Relaxed surfaces of HfTi3Ir4 (I4/mmm)

Miller indices refer to the conventional cell with roughly a = 6.0 Å, c = 7.0 Å. A slab's termination, or an adsorbate's site, needn't be the most stable one. Unless it was free, the lattice is the bulk crystal's, which may come from another functional.

A (101) slab (2 Hf, 8 Ir and 6 Ti atoms), relaxed in RPBE with the first 8 atoms held:
16
Lattice="5.5406 0 0 2.2899 5.0452 0 0 0 21.8849" pbc="T T F"
Hf 3.251 2.094 9.795
Ir 6.021 2.094 9.795
Ir 4.396 4.617 9.795
Ti 7.166 4.617 9.795
Ti 0.961 0.619 12.09
Ir 3.731 0.619 12.09
Ir 2.106 3.142 12.09
Ti 4.876 3.142 12.09
Ti 1.281 0.825 7.518
Ti 5.2 3.351 7.519
Ir 4.075 0.79 7.672
Ir 2.404 3.384 7.672
Ir 5.695 1.883 14.149
Ir 4.068 4.408 14.149
Ti 2.93 1.887 14.329
Hf 6.839 4.406 14.48

A (101) slab (2 Hf, 8 Ir and 6 Ti atoms), relaxed in RPBE with the first 8 atoms held:
16
Lattice="5.5406 0 0 2.2899 5.0452 0 0 0 21.8849" pbc="T T F"
Ti 1.281 0.825 6.268
Ti 5.2 3.351 6.269
Ir 4.075 0.79 6.422
Ir 2.404 3.384 6.422
Hf 3.251 2.094 8.545
Ir 6.021 2.094 8.545
Ir 4.396 4.617 8.545
Ti 7.166 4.617 8.545
Ti 0.965 0.622 10.865
Ti 4.925 3.173 10.898
Ir 3.711 0.599 10.956
Ir 2.079 3.131 10.956
Ir 5.685 1.87 12.955
Ir 4.052 4.404 12.955
Ti 2.935 1.891 13.141
Hf 6.828 4.399 13.319

A (101) slab with CO added as an adsorbate (1 C, 2 Hf, 8 Ir, 1 O and 6 Ti atoms), relaxed in RPBE with the first 8 atoms held:
18
Lattice="5.5406 0 0 2.2899 5.0452 0 0 0 21.8849" pbc="T T F"
Hf 6.839 4.406 6.154
Ti 2.93 1.887 6.306
Ir 5.695 1.883 6.486
Ir 4.068 4.408 6.486
Ti 0.961 0.619 8.545
Ir 3.731 0.619 8.545
Ir 2.106 3.142 8.545
Ti 4.876 3.142 8.545
Hf 3.361 2.198 10.844
Ti 7.297 4.669 10.849
Ir 6.128 2.154 11.052
Ir 4.629 4.744 11.095
Ir 2.566 3.501 13.021
Ti 1.443 0.929 13.209
Ir 4.251 0.95 13.236
Ti 5.377 3.47 13.208
C 4.186 1.07 15.106
O 4.139 1.134 16.274

A (101) slab (2 Hf, 8 Ir and 6 Ti atoms), relaxed in RPBE with the first 8 atoms held:
16
Lattice="5.5406 0 0 2.2899 5.0452 0 0 0 21.8849" pbc="T T F"
Hf 6.839 4.406 6.154
Ti 2.93 1.887 6.306
Ir 5.695 1.883 6.486
Ir 4.068 4.408 6.486
Ti 0.961 0.619 8.545
Ir 3.731 0.619 8.545
Ir 2.106 3.142 8.545
Ti 4.876 3.142 8.545
Hf 3.291 2.121 10.873
Ti 7.205 4.643 10.924
Ir 6.09 2.146 10.996
Ir 4.469 4.661 10.991
Ir 4.134 0.837 13.033
Ir 2.477 3.424 13.032
Ti 1.34 0.864 13.208
Ti 5.25 3.387 13.206
